Relaxed structures from a DFT study of one W atom on free-standing monolayer 1H-TaS2 with one Ta vacancy

They can include metastable forms and reference structures, such as a clean host or a free molecule. Learned potentials proposed many of the starting structures, and made any amorphous part.

A slab (S32Ta15W, net moment 2 μB), relaxed in rev-vdW-DF2:
48
Lattice="13.3021 0 0 -6.6511 11.52 0 0 0 17" pbc="T T F"
S 4.758 10.43 6.415
S 8.363 4.833 6.645
S 6.625 1.919 6.676
S 10.009 1.953 6.668
S -1.658 4.803 6.707
S 4.972 4.784 6.676
S 3.289 7.604 6.67
S -3.323 7.686 6.71
S 6.691 7.701 6.671
S 1.578 10.573 6.661
S 1.632 4.737 6.779
S -0.03 7.658 6.765
S -1.736 10.573 6.778
S 3.24 1.871 6.872
S -0.028 1.798 6.985
S -5.115 10.606 6.987
Ta 4.966 8.742 8.137
Ta 3.413 11.447 8.129
Ta 8.294 2.934 8.204
Ta 6.685 5.721 8.207
Ta 1.674 8.655 8.229
Ta 6.616 0.007 8.253
Ta -1.625 2.917 8.265
Ta 5.057 2.926 8.291
Ta -0.046 5.705 8.33
Ta 3.316 5.716 8.257
Ta -3.304 5.771 8.276
Ta -1.736 8.638 8.328
Ta -4.934 8.663 8.262
Ta 1.623 2.872 8.435
Ta -3.354 11.484 8.437
S 9.977 1.881 9.725
S 3.365 7.692 9.749
S 6.618 7.71 9.727
S 4.972 10.552 9.715
S 6.74 1.932 9.813
S 8.324 4.809 9.811
S 5.041 4.873 9.819
S 0.032 7.696 9.817
S 1.696 10.596 9.75
S -1.699 4.818 9.894
S 1.688 4.865 9.905
S -3.329 7.644 9.89
S -1.59 10.555 9.904
S 3.606 2.077 10.047
S -0.146 2.111 10.198
S -4.897 10.351 10.206
W 1.723 1.005 10.585

A slab (S32Ta15W, net moment 2 μB), relaxed in rev-vdW-DF2:
48
Lattice="13.3021 0 0 -6.6511 11.52 0 0 0 17" pbc="T T F"
S 0.003 1.873 6.916
S 3.323 1.923 6.93
S 6.642 1.922 6.938
S 9.965 1.927 6.949
S 1.67 4.774 6.935
S 4.988 4.8 6.936
S 8.307 4.806 6.939
S -3.352 7.7 6.944
S 3.352 7.687 6.934
S 6.647 7.681 6.93
S -5.033 10.586 6.927
S -1.692 10.572 6.946
S 5.031 10.581 6.917
S -1.671 4.784 6.954
S 0 7.68 6.958
S 1.673 10.575 6.954
Ta 3.257 0.011 8.5
W 13.295 0.005 8.5
Ta -1.609 2.812 8.5
Ta 1.629 2.828 8.5
Ta 4.962 2.881 8.5
Ta 8.305 2.885 8.5
Ta 0.028 5.718 8.5
Ta -3.327 5.769 8.5
Ta 3.317 5.766 8.5
Ta 6.637 5.784 8.5
Ta -1.676 8.646 8.5
Ta 1.713 8.636 8.5
Ta 5.016 8.695 8.5
Ta 8.27 8.693 8.5
Ta -0.008 11.518 8.5
Ta 3.411 11.507 8.5
S -1.671 4.784 10.046
S 0.001 7.68 10.041
S 1.673 10.575 10.046
S 0.003 1.873 10.084
S 3.323 1.923 10.07
S 6.642 1.922 10.062
S 9.966 1.926 10.051
S 1.67 4.774 10.066
S 4.988 4.8 10.064
S 8.307 4.807 10.062
S -3.352 7.7 10.055
S 3.351 7.687 10.066
S 6.647 7.681 10.07
S -5.033 10.586 10.073
S -1.692 10.572 10.055
S 5.031 10.581 10.083
